Relaxed structures: P6/mmm ZrB2(10-11) on F-43m GaP(110)

6 cells of ZrB2(10-11) on 4 of GaP(110), with [1-210] along [1-1-1]; the film is strained by −0.9% and −1.0% in the plane and +0.3% along its normal. The learned potential PET-MAD placed the film on the substrate, for up to three pairs of terminations. DFT then relaxed up to 6 Å on each side of the interface, with the rest of the substrate held and the rest of the film rigid, and the same atoms of each slab alone.

The interface (72 B, 40 Ga, 40 P and 36 Zr atoms), relaxed in r2SCAN+rVV10:
188
Lattice="7.6854 5.4344 0 -7.6854 5.4344 0 0 0 44.8" pbc="T T F"
P -0.006 1.202 7.001
P -3.849 6.637 7.001
P -0.006 6.637 7.001
P 3.837 6.637 7.001
Ga -1.927 2.338 7.601
Ga 1.916 2.338 7.601
Ga -1.927 7.773 7.601
Ga 1.915 7.773 7.601
Ga -0.001 0.001 9.05
P -5.766 4.078 9.136
P -1.923 4.078 9.136
P 1.919 4.078 9.136
P 5.762 4.078 9.136
Ga -3.843 5.435 9.05
Ga -0.001 5.435 9.05
Ga 3.842 5.435 9.05
P -0.001 1.336 11.027
P -3.843 6.77 11.027
P -0.001 6.77 11.027
P 3.842 6.77 11.027
Ga -1.92 2.704 11.065
Ga 1.922 2.704 11.065
Ga -1.92 8.138 11.065
Ga 1.922 8.138 11.065
Ga 0 0 12.963
P -5.764 4.076 12.963
P -1.921 4.076 12.963
P 1.921 4.076 12.963
P 5.764 4.076 12.963
Ga -3.843 5.434 12.963
Ga 0 5.434 12.963
Ga 3.843 5.434 12.963
P 0 1.359 14.885
Ga -1.921 2.717 14.885
Ga 1.921 2.717 14.885
P -3.843 6.793 14.885
P 0 6.793 14.885
P 3.843 6.793 14.885
Ga -1.921 8.152 14.885
Ga 1.921 8.152 14.885
Ga 0 0 16.806
P -5.764 4.076 16.806
P -1.921 4.076 16.806
P 1.921 4.076 16.806
P 5.764 4.076 16.806
Ga -3.843 5.434 16.806
Ga 0 5.434 16.806
Ga 3.843 5.434 16.806
P 0 1.359 18.727
Ga -1.921 2.717 18.727
Ga 1.921 2.717 18.727
P -3.843 6.793 18.727
P 0 6.793 18.727
P 3.843 6.793 18.727
Ga -1.921 8.152 18.727
Ga 1.921 8.152 18.727
P -1.928 4.104 20.608
P 5.735 4.131 20.573
Ga -3.852 5.444 20.625
Ga 0.033 5.439 20.65
Ga 0.004 10.819 20.61
P -5.734 4.073 20.679
P 1.923 4.066 20.681
Ga 3.81 5.497 20.721
Ga -1.855 8.145 22.388
P -0.06 1.296 22.517
Ga -1.915 2.729 22.498
P -3.814 6.863 22.48
P 0.122 6.908 22.486
Ga 1.851 2.646 22.564
Ga 2.017 8.297 22.716
P 3.821 6.761 22.773
P -1.729 4.185 24.294
Ga -3.481 5.63 24.41
P -1.977 9.233 24.387
Ga 3.671 5.007 24.515
Ga 6.932 5.813 24.518
P 1.55 3.763 24.621
Ga -0.035 5.864 24.554
P -5.523 4.324 24.74
B 1.549 2.752 26.387
B -4.946 3.565 26.443
B 0.172 7.172 26.393
B -1.092 0.925 26.482
B -2.462 5.447 26.532
B 4.038 4.599 26.631
Zr -0.994 3.437 26.718
Zr -2.248 7.958 26.718
Zr 0.285 9.749 26.704
Zr 1.637 5.262 26.801
Zr -4.827 6.151 26.809
Zr 4.177 7.047 26.773
B 0.503 1.43 27.08
B 3.093 3.203 27.135
B -0.856 5.897 27.132
B 1.762 7.686 27.078
B -3.386 4.092 27.151
B 5.604 5.038 27.21
B -2.716 3.189 28.573
B -0.174 4.986 28.569
B -6.562 5.916 28.551
B 2.412 6.817 28.576
B -3.992 7.728 28.585
B -1.428 9.52 28.578
Zr -1.261 1.158 28.938
Zr 1.297 2.968 28.918
Zr -5.129 3.865 28.923
Zr 0.003 7.462 28.902
Zr 3.86 4.783 28.996
Zr -2.567 5.679 28.977
B -1.115 3.639 29.29
B 1.449 5.45 29.285
B -4.958 6.358 29.285
B 4.011 7.267 29.28
B -2.39 8.166 29.289
B 0.166 9.976 29.264
B 0.81 9.069 30.742
B -0.471 2.733 30.752
B 2.082 4.545 30.763
B -4.319 5.448 30.758
B 4.657 6.359 30.759
B -1.748 7.261 30.755
Zr 0.97 0.695 31.101
Zr 3.53 2.503 31.12
Zr -2.875 3.409 31.117
Zr 6.103 4.317 31.115
Zr -0.311 5.223 31.114
Zr 2.247 7.039 31.113
B -1.431 1.374 31.476
B 1.131 3.185 31.476
B -5.274 4.091 31.476
B 3.692 4.997 31.476
B -2.712 5.902 31.476
B -0.15 7.714 31.476
B 1.77 2.28 32.928
B 4.332 4.092 32.928
B -2.072 4.997 32.928
B 6.894 5.903 32.928
B 0.49 6.809 32.928
B 3.051 8.62 32.928
Zr -0.639 2.969 33.283
Zr 1.923 4.781 33.283
Zr -4.482 5.686 33.283
Zr 4.484 6.592 33.283
Zr -1.92 7.498 33.283
Zr 0.642 9.309 33.283
B 0.805 0.927 33.639
B 3.367 2.739 33.639
B -3.037 3.644 33.639
B 5.929 4.55 33.639
B -0.476 5.456 33.639
B 2.086 7.267 33.639
B -2.4 2.742 35.112
B 0.162 4.554 35.112
B -6.242 5.46 35.112
B 2.724 6.365 35.112
B -3.681 7.271 35.112
B -1.119 9.083 35.112
Zr -0.958 0.703 35.423
Zr 1.604 2.514 35.423
Zr -4.8 3.42 35.423
Zr 4.166 4.326 35.423
Zr -2.239 5.231 35.423
Zr 0.323 7.043 35.423
B -0.796 3.192 35.813
B 1.766 5.003 35.813
B -4.638 5.909 35.813
B 4.328 6.815 35.813
B -2.077 7.721 35.813
B 0.485 9.532 35.813
B -0.135 2.26 37.365
B 2.426 4.072 37.365
B -3.978 4.977 37.365
B 4.988 5.883 37.365
B -1.416 6.789 37.365
B 1.145 8.6 37.365
Zr -2.546 2.949 37.603
Zr 0.016 4.761 37.603
Zr -6.388 5.666 37.603
Zr 2.578 6.572 37.603
Zr -3.827 7.478 37.603
Zr -1.265 9.289 37.603
B -1.066 0.86 37.848
B 1.496 2.672 37.848
B -4.909 3.578 37.848
B 4.058 4.483 37.848
B -2.347 5.389 37.848
B 0.215 7.201 37.848

The strained slab of P6/mmm ZrB2(10-11) alone (72 B and 36 Zr atoms), relaxed in r2SCAN+rVV10:
108
Lattice="7.6854 5.4344 0 -7.6854 5.4344 0 0 0 25.6" pbc="T T F"
B -1.188 1.073 7.148
B 1.373 2.885 7.147
B -5.031 3.791 7.148
B 3.935 4.696 7.148
B -2.469 5.602 7.147
B 0.092 7.414 7.148
Zr -0.977 3.489 7.351
Zr 1.585 5.301 7.351
Zr -4.82 6.206 7.351
Zr 4.147 7.112 7.351
Zr -2.258 8.018 7.351
Zr 0.304 9.829 7.351
B 0.445 1.472 7.661
B 3.007 3.283 7.661
B -3.397 4.189 7.661
B 5.569 5.095 7.661
B -0.836 6 7.661
B 1.726 7.812 7.661
B -2.725 3.242 9.154
B -0.163 5.053 9.154
B -6.567 5.959 9.154
B 2.399 6.865 9.154
B -4.005 7.771 9.154
B -1.444 9.582 9.154
Zr -1.283 1.203 9.568
Zr 1.279 3.014 9.568
Zr -5.125 3.92 9.568
Zr 3.841 4.826 9.568
Zr -2.563 5.732 9.568
Zr -0.002 7.543 9.568
B -1.119 3.688 9.871
B 1.442 5.499 9.871
B -4.962 6.405 9.871
B 4.004 7.31 9.871
B -2.4 8.216 9.871
B 0.161 10.028 9.871
B -0.479 2.784 11.36
B 2.083 4.595 11.36
B -4.322 5.501 11.36
B 4.644 6.407 11.36
B -1.76 7.312 11.36
B 0.802 9.124 11.36
Zr 0.967 0.737 11.71
Zr 3.529 2.548 11.71
Zr -2.876 3.454 11.71
Zr 6.091 4.359 11.71
Zr -0.314 5.265 11.71
Zr 2.248 7.077 11.71
B -1.437 1.42 12.077
B 1.125 3.232 12.077
B -5.28 4.137 12.077
B 3.686 5.043 12.077
B -2.718 5.949 12.077
B -0.156 7.76 12.077
B 1.764 2.327 13.528
B 4.326 4.138 13.528
B -2.078 5.044 13.528
B 6.888 5.95 13.528
B 0.483 6.855 13.528
B 3.045 8.667 13.528
Zr -0.645 3.016 13.884
Zr 1.917 4.827 13.884
Zr -4.488 5.733 13.884
Zr 4.478 6.639 13.884
Zr -1.926 7.544 13.884
Zr 0.636 9.356 13.884
B 0.799 0.974 14.239
B 3.361 2.785 14.239
B -3.043 3.691 14.239
B 5.923 4.597 14.239
B -0.482 5.502 14.239
B 2.08 7.314 14.239
B -2.406 2.789 15.712
B 0.156 4.6 15.712
B -6.249 5.506 15.712
B 2.718 6.412 15.712
B -3.687 7.318 15.712
B -1.125 9.129 15.712
Zr -0.964 0.749 16.023
Zr 1.598 2.561 16.023
Zr -4.806 3.466 16.023
Zr 4.16 4.372 16.023
Zr -2.245 5.278 16.023
Zr 0.317 7.089 16.023
B -0.802 3.238 16.414
B 1.76 5.05 16.414
B -4.645 5.956 16.414
B 4.322 6.861 16.414
B -2.083 7.767 16.414
B 0.479 9.579 16.414
B -0.142 2.307 17.966
B 2.42 4.118 17.966
B -3.984 5.024 17.966
B 4.982 5.93 17.966
B -1.422 6.835 17.966
B 1.139 8.647 17.966
Zr -2.552 2.996 18.203
Zr 0.01 4.807 18.203
Zr -6.395 5.713 18.203
Zr 2.572 6.619 18.203
Zr -3.833 7.524 18.203
Zr -1.271 9.336 18.203
B -1.072 0.907 18.448
B 1.49 2.718 18.448
B -4.915 3.624 18.448
B 4.052 4.53 18.448
B -2.353 5.436 18.448
B 0.209 7.247 18.448
